Relaxed structures: Pmc21 InGaN2(010) [wurtzite (10-10)] on I41/amd BaCu2O2(100)

3 cells of InGaN2(010) on 1 of BaCu2O2(100), with [001] along [010]; the film is strained by +4.5% and +0.0% in the plane and −1.3% along its normal. The learned potential PET-MAD placed the film on the substrate, for up to three pairs of terminations. DFT then relaxed up to 6 Å on each side of the interface, with the rest of the substrate held and the rest of the film rigid, and the same atoms of each slab alone.

The interface (14 Ba, 28 Cu, 24 Ga, 24 In, 48 N and 28 O atoms), relaxed in r2SCAN+rVV10:
166
Lattice="5.6927 0 0 0 10.027 0 0 0 56" pbc="T T F"
Cu 0.001 0.517 7.454
Ba 2.846 2.363 7.822
O 5.691 2.365 7.835
Ba 0.003 5.028 7.837
Cu 1.424 8.655 7.852
Cu 4.264 8.655 7.855
O 2.842 4.833 7.996
O 5.691 7.541 7.995
O 2.844 9.768 8.033
Cu 2.846 6.012 9.355
Cu 5.692 1.603 9.573
O 2.845 2.545 10.676
Cu 1.413 3.698 10.673
Cu 4.274 3.699 10.672
O 5.691 4.87 10.686
O 2.847 7.3 10.679
Ba 0 7.489 10.722
Ba 2.847 9.96 10.734
O 5.69 0.151 10.754
Cu 0 1.253 12.177
Cu 2.846 6.267 12.177
O 0 2.403 13.6
Ba 2.846 2.507 13.6
Ba 0 5.013 13.6
O 2.846 5.117 13.6
O 0 7.624 13.6
Cu 1.423 8.774 13.6
Cu 4.269 8.774 13.6
O 2.846 9.923 13.6
Cu 0 1.253 15.023
Cu 2.846 6.267 15.023
Ba 2.846 0 16.446
O 0 0.104 16.446
O 2.846 2.61 16.446
Cu 1.423 3.76 16.446
Cu 4.269 3.76 16.446
O 0 4.91 16.446
O 2.846 7.417 16.446
Ba 0 7.52 16.446
Cu 0 1.253 17.869
Cu 2.846 6.267 17.869
O 0 2.403 19.292
Ba 2.846 2.507 19.292
Ba 0 5.013 19.292
O 2.846 5.117 19.292
O 0 7.624 19.292
Cu 1.423 8.774 19.292
Cu 4.269 8.774 19.292
O 2.846 9.923 19.292
Cu 0.017 1.179 20.639
Cu 2.859 6.099 20.847
O 0.052 0.001 22.019
O 2.846 2.499 22.149
Cu 1.403 3.635 22.125
Cu 4.29 3.642 22.12
O 0.005 4.783 22.092
Ba 0.023 7.372 22.12
Ba 2.864 9.844 22.113
O 2.871 7.189 22.322
Cu 5.671 1.24 23.357
Cu 2.901 6.376 23.978
O 0.063 7.803 24.602
O 5.55 2.393 24.75
Ba 2.867 2.592 24.776
Cu 1.471 8.874 25.039
Cu 4.386 8.909 25.05
Ba 0.057 5.258 25.336
O 2.928 10.005 25.381
O 2.966 5.478 25.602
Cu 0.117 1.003 25.977
In 2.726 6.745 27.422
In 2.724 0.109 27.569
N 0.549 0.179 27.613
N 0.579 6.778 27.613
N 0.557 3.57 27.673
In 2.612 3.577 28.025
Ga 5.654 8.454 28.367
Ga 5.646 1.869 28.477
N 3.636 8.438 28.477
N 3.638 1.804 28.559
Ga 5.678 5.223 28.598
N 3.689 5.239 28.683
N 0.806 8.52 30.2
N 0.81 1.832 30.27
Ga 2.793 8.485 30.286
Ga 2.794 1.78 30.395
N 0.841 5.182 30.362
Ga 2.82 5.23 30.447
N 3.43 0.121 31.216
N 3.429 3.484 31.236
In 5.653 0.139 31.28
In 5.644 3.493 31.32
N 3.446 6.885 31.262
In 5.657 6.887 31.308
In 2.799 0.158 33.316
In 2.799 3.501 33.316
In 2.799 6.843 33.316
N 0.579 0.161 33.378
N 0.579 3.503 33.378
N 0.579 6.846 33.378
Ga 5.658 1.83 34.268
Ga 5.658 5.172 34.268
Ga 5.658 8.514 34.268
N 3.662 1.829 34.358
N 3.662 5.171 34.358
N 3.662 8.514 34.358
N 0.816 1.83 36.032
N 0.816 5.172 36.032
N 0.816 8.515 36.032
Ga 2.812 1.83 36.122
Ga 2.812 5.172 36.122
Ga 2.812 8.514 36.122
N 3.425 0.161 37.013
N 3.425 3.504 37.013
N 3.425 6.846 37.013
In 5.645 0.16 37.075
In 5.645 3.502 37.075
In 5.645 6.845 37.075
N 0.579 0.161 39.149
In 2.799 0.158 39.087
N 0.579 3.503 39.149
In 2.799 3.501 39.087
N 0.579 6.846 39.149
In 2.799 6.843 39.087
Ga 5.658 1.83 40.04
Ga 5.658 5.172 40.04
Ga 5.658 8.514 40.04
N 3.662 1.829 40.129
N 3.662 5.171 40.129
N 3.662 8.514 40.129
N 0.816 1.83 41.804
N 0.816 5.172 41.804
N 0.816 8.515 41.804
Ga 2.812 1.83 41.894
Ga 2.812 5.172 41.894
Ga 2.812 8.514 41.894
N 3.425 0.161 42.784
In 5.645 0.16 42.847
N 3.425 3.504 42.784
In 5.645 3.502 42.847
N 3.425 6.846 42.784
In 5.645 6.845 42.847
N 0.595 0.159 44.917
In 2.82 0.158 44.873
N 0.595 3.501 44.917
In 2.82 3.5 44.873
N 0.595 6.844 44.917
In 2.82 6.843 44.873
Ga 5.644 1.83 45.741
Ga 5.644 5.173 45.741
Ga 5.644 8.515 45.741
N 3.669 1.83 45.905
N 3.669 5.172 45.905
N 3.669 8.515 45.905
N 0.801 1.83 47.574
N 0.801 5.173 47.574
N 0.801 8.515 47.574
Ga 2.797 1.83 47.759
Ga 2.797 5.172 47.759
Ga 2.797 8.514 47.759
In 5.414 0.16 48.309
In 5.414 3.502 48.309
In 5.414 6.844 48.309
N 3.375 0.159 48.545
N 3.375 3.501 48.545
N 3.375 6.843 48.545

The strained slab of Pmc21 InGaN2(010) [wurtzite (10-10)] alone (24 Ga, 24 In and 48 N atoms), relaxed in r2SCAN+rVV10:
96
Lattice="5.6927 0 0 0 10.027 0 0 0 34.56" pbc="T T F"
N 0.561 0.144 6.831
N 0.561 3.486 6.831
N 0.561 6.828 6.831
In 2.61 0.144 7.025
In 2.61 3.486 7.025
In 2.61 6.828 7.025
Ga 5.673 1.815 7.603
Ga 5.673 5.157 7.603
Ga 5.673 8.499 7.603
N 3.676 1.815 7.783
N 3.676 5.157 7.783
N 3.676 8.499 7.783
N 0.845 1.815 9.463
N 0.845 5.157 9.463
N 0.845 8.499 9.463
Ga 2.821 1.815 9.608
Ga 2.821 5.157 9.608
Ga 2.821 8.499 9.608
N 3.468 0.143 10.444
N 3.468 3.486 10.444
N 3.468 6.828 10.444
In 5.689 0.144 10.486
In 5.689 3.486 10.486
In 5.688 6.829 10.487
In 2.824 0.143 12.516
In 2.824 3.486 12.516
In 2.824 6.828 12.516
N 0.604 0.146 12.578
N 0.604 3.489 12.578
N 0.604 6.831 12.578
Ga 5.683 1.815 13.468
Ga 5.683 5.157 13.468
Ga 5.683 8.499 13.468
N 3.687 1.814 13.557
N 3.687 5.156 13.557
N 3.687 8.499 13.557
N 0.841 1.815 15.232
N 0.841 5.157 15.232
N 0.841 8.5 15.232
Ga 2.837 1.815 15.322
Ga 2.837 5.157 15.322
Ga 2.837 8.499 15.322
N 3.45 0.146 16.213
N 3.45 3.489 16.213
N 3.45 6.831 16.213
In 5.67 0.145 16.275
In 5.67 3.487 16.275
In 5.67 6.83 16.275
N 0.604 0.146 18.349
In 2.824 0.143 18.288
N 0.604 3.489 18.349
In 2.824 3.486 18.288
N 0.604 6.831 18.349
In 2.824 6.828 18.288
Ga 5.683 1.815 19.24
Ga 5.683 5.157 19.24
Ga 5.683 8.499 19.24
N 3.687 1.814 19.329
N 3.687 5.156 19.329
N 3.687 8.499 19.329
N 0.841 1.815 21.004
N 0.841 5.157 21.004
N 0.841 8.5 21.004
Ga 2.837 1.815 21.094
Ga 2.837 5.157 21.094
Ga 2.837 8.499 21.094
N 3.45 0.146 21.984
In 5.67 0.145 22.047
N 3.45 3.489 21.984
In 5.67 3.487 22.047
N 3.45 6.831 21.984
In 5.67 6.83 22.047
N 0.62 0.144 24.117
In 2.845 0.143 24.073
N 0.62 3.486 24.117
In 2.845 3.485 24.073
N 0.62 6.829 24.117
In 2.845 6.828 24.073
Ga 5.669 1.816 24.941
Ga 5.669 5.158 24.941
Ga 5.669 8.5 24.941
N 3.694 1.815 25.105
N 3.694 5.157 25.105
N 3.694 8.5 25.105
N 0.826 1.815 26.774
N 0.826 5.158 26.774
N 0.826 8.5 26.774
Ga 2.822 1.815 26.959
Ga 2.822 5.157 26.959
Ga 2.822 8.499 26.959
In 5.439 0.145 27.509
In 5.439 3.487 27.509
In 5.439 6.829 27.509
N 3.4 0.144 27.745
N 3.4 3.486 27.745
N 3.4 6.828 27.745

The interface (14 Ba, 28 Cu, 24 Ga, 24 In, 48 N and 28 O atoms), relaxed in r2SCAN+rVV10:
166
Lattice="5.6927 0 0 0 10.027 0 0 0 56" pbc="T T F"
Cu 0.001 0.517 7.266
Ba 2.846 2.363 7.634
O 5.691 2.365 7.647
Ba 0.003 5.028 7.648
Cu 1.424 8.655 7.664
Cu 4.264 8.655 7.667
O 2.842 4.833 7.808
O 5.691 7.541 7.807
O 2.844 9.768 7.844
Cu 2.846 6.012 9.167
Cu 5.692 1.603 9.385
O 2.845 2.545 10.488
Cu 1.413 3.698 10.484
Cu 4.274 3.699 10.484
O 5.691 4.87 10.498
O 2.847 7.3 10.49
Ba 0 7.489 10.534
Ba 2.847 9.96 10.546
O 5.69 0.151 10.566
Cu 0 1.253 11.988
Cu 2.846 6.267 11.988
O 0 2.403 13.411
Ba 2.846 2.507 13.411
Ba 0 5.013 13.411
O 2.846 5.117 13.411
O 0 7.624 13.411
Cu 1.423 8.774 13.411
Cu 4.269 8.774 13.411
O 2.846 9.923 13.411
Cu 0 1.253 14.834
Cu 2.846 6.267 14.834
Ba 2.846 0 16.258
O 0 0.104 16.258
O 2.846 2.61 16.258
Cu 1.423 3.76 16.258
Cu 4.269 3.76 16.258
O 0 4.91 16.258
O 2.846 7.417 16.258
Ba 0 7.52 16.258
Cu 0 1.253 17.681
Cu 2.846 6.267 17.681
O 0 2.403 19.104
Ba 2.846 2.507 19.104
Ba 0 5.013 19.104
O 2.846 5.117 19.104
O 0 7.624 19.104
Cu 1.423 8.774 19.104
Cu 4.269 8.774 19.104
O 2.846 9.923 19.104
Cu 0.01 1.201 20.468
Cu 2.856 6.13 20.637
O 0.029 0.042 21.868
O 2.856 2.513 21.921
Cu 1.426 3.678 21.941
Cu 4.286 3.682 21.937
O 0.012 4.822 21.926
Ba 2.857 9.861 21.887
Ba 0.015 7.411 21.979
O 2.868 7.196 22.13
Cu 5.686 1.302 23.186
Cu 2.876 6.042 23.578
O 5.692 7.954 24.474
O 5.615 2.477 24.569
Ba 2.879 2.56 24.596
Cu 1.417 8.959 25.036
O 2.876 5.017 25.093
Ba 0.067 5.294 25.108
Cu 4.338 9 25.091
O 2.872 10.007 25.649
Cu 0.107 1.135 25.827
Ga 2.449 0.289 27.48
N 0.541 0.383 27.51
N 0.535 3.777 27.529
N 0.539 6.981 27.497
Ga 2.348 3.772 27.827
Ga 2.357 7.027 27.76
N 3.145 2.043 28.27
In 5.343 8.695 28.329
In 5.343 2.076 28.418
N 3.173 5.397 28.445
N 3.151 8.686 28.37
In 5.35 5.396 28.558
In 2.483 2.015 30.44
N 0.278 2.04 30.529
N 0.27 8.725 30.493
In 2.475 8.73 30.469
N 0.287 5.383 30.616
In 2.478 5.388 30.56
Ga 5.37 0.358 31.397
Ga 5.363 3.692 31.431
Ga 5.365 7.081 31.423
N 3.365 0.368 31.491
N 3.363 3.682 31.496
N 3.37 7.073 31.515
N 0.521 0.366 33.182
N 0.521 3.709 33.182
N 0.521 7.051 33.182
Ga 2.517 0.366 33.272
Ga 2.517 3.708 33.272
Ga 2.517 7.051 33.272
N 3.13 2.04 34.162
In 5.35 2.038 34.225
N 3.13 5.382 34.162
In 5.35 5.381 34.225
N 3.13 8.725 34.162
In 5.35 8.723 34.225
In 2.503 2.037 36.237
In 2.503 5.379 36.237
In 2.503 8.721 36.237
N 0.284 2.04 36.299
N 0.284 5.382 36.299
N 0.284 8.725 36.299
Ga 5.363 0.366 37.189
Ga 5.363 3.708 37.189
Ga 5.363 7.051 37.189
N 3.367 0.365 37.279
N 3.367 3.707 37.279
N 3.367 7.05 37.279
N 0.521 0.366 38.953
Ga 2.517 0.366 39.044
N 0.521 3.709 38.953
Ga 2.517 3.708 39.044
N 0.521 7.051 38.953
Ga 2.517 7.051 39.044
N 3.13 2.04 39.934
N 3.13 5.382 39.934
N 3.13 8.725 39.934
In 5.35 2.038 39.996
In 5.35 5.381 39.996
In 5.35 8.723 39.996
In 2.503 2.037 42.009
In 2.503 5.379 42.009
In 2.503 8.721 42.009
N 0.284 2.04 42.071
N 0.284 5.382 42.071
N 0.284 8.725 42.071
Ga 5.363 0.366 42.961
Ga 5.363 3.708 42.961
Ga 5.363 7.051 42.961
N 3.367 0.365 43.051
N 3.367 3.707 43.051
N 3.367 7.05 43.051
N 0.525 0.365 44.731
N 0.525 3.708 44.731
N 0.525 7.05 44.731
Ga 2.529 0.365 44.827
Ga 2.529 3.708 44.827
Ga 2.529 7.05 44.827
N 3.123 2.036 45.699
In 5.321 2.036 45.719
N 3.123 5.379 45.699
In 5.321 5.379 45.719
N 3.123 8.721 45.699
In 5.321 8.721 45.719
N 0.354 2.037 47.873
In 2.545 2.035 47.854
N 0.354 5.379 47.873
In 2.545 5.378 47.854
N 0.354 8.722 47.873
In 2.545 8.72 47.854
Ga 5.213 0.366 48.4
Ga 5.213 3.708 48.4
Ga 5.213 7.05 48.4
N 3.431 0.364 48.7
N 3.431 3.707 48.7
N 3.431 7.049 48.7

The strained slab of Pmc21 InGaN2(010) [wurtzite (10-10)] alone (24 Ga, 24 In and 48 N atoms), relaxed in r2SCAN+rVV10:
96
Lattice="5.6927 0 0 0 10.027 0 0 0 34.56" pbc="T T F"
N 0.58 0.355 6.687
N 0.58 3.697 6.688
N 0.58 7.04 6.687
Ga 2.357 0.355 7.009
Ga 2.357 3.698 7.009
Ga 2.357 7.04 7.009
N 3.2 2.027 7.533
In 5.384 2.026 7.538
N 3.2 5.369 7.534
In 5.384 5.369 7.538
N 3.2 8.711 7.534
In 5.384 8.711 7.538
N 0.289 2.027 9.698
In 2.483 2.027 9.681
N 0.289 5.369 9.699
In 2.483 5.369 9.681
N 0.289 8.712 9.699
In 2.483 8.711 9.681
Ga 5.386 0.356 10.568
Ga 5.386 3.698 10.568
Ga 5.386 7.04 10.568
N 3.381 0.356 10.669
N 3.381 3.698 10.669
N 3.381 7.04 10.669
N 0.53 0.355 12.346
N 0.53 3.698 12.346
N 0.53 7.04 12.346
Ga 2.526 0.355 12.436
Ga 2.526 3.697 12.436
Ga 2.526 7.04 12.436
N 3.139 2.029 13.327
N 3.139 5.372 13.327
N 3.139 8.714 13.327
In 5.359 2.028 13.389
In 5.359 5.37 13.389
In 5.359 8.712 13.389
In 2.513 2.026 15.402
In 2.513 5.368 15.402
In 2.513 8.71 15.402
N 0.293 2.029 15.463
N 0.293 5.371 15.463
N 0.293 8.714 15.463
N 3.376 0.354 16.443
Ga 5.372 0.355 16.354
N 3.376 3.696 16.443
Ga 5.372 3.697 16.354
N 3.376 7.039 16.443
Ga 5.372 7.04 16.354
N 0.53 0.355 18.118
N 0.53 3.698 18.118
N 0.53 7.04 18.118
Ga 2.526 0.355 18.208
Ga 2.526 3.697 18.208
Ga 2.526 7.04 18.208
N 3.139 2.029 19.098
N 3.139 5.372 19.098
N 3.139 8.714 19.098
In 5.359 2.028 19.161
In 5.359 5.37 19.161
In 5.359 8.712 19.161
N 0.293 2.029 21.235
In 2.513 2.026 21.173
N 0.293 5.371 21.235
In 2.513 5.368 21.173
N 0.293 8.714 21.235
In 2.513 8.71 21.173
Ga 5.372 0.355 22.125
Ga 5.372 3.697 22.125
Ga 5.372 7.04 22.125
N 3.376 0.354 22.215
N 3.376 3.696 22.215
N 3.376 7.039 22.215
N 0.534 0.354 23.895
N 0.534 3.697 23.895
N 0.534 7.039 23.895
Ga 2.538 0.354 23.992
Ga 2.538 3.697 23.992
Ga 2.538 7.039 23.992
N 3.132 2.025 24.864
In 5.33 2.025 24.883
N 3.132 5.368 24.864
In 5.33 5.368 24.883
N 3.132 8.71 24.864
In 5.33 8.71 24.883
N 0.363 2.026 27.037
In 2.554 2.024 27.018
N 0.363 5.368 27.037
In 2.554 5.367 27.018
N 0.363 8.711 27.037
In 2.554 8.709 27.018
Ga 5.221 0.355 27.565
Ga 5.221 3.697 27.565
Ga 5.221 7.039 27.565
N 3.439 0.353 27.865
N 3.439 3.696 27.865
N 3.439 7.038 27.865
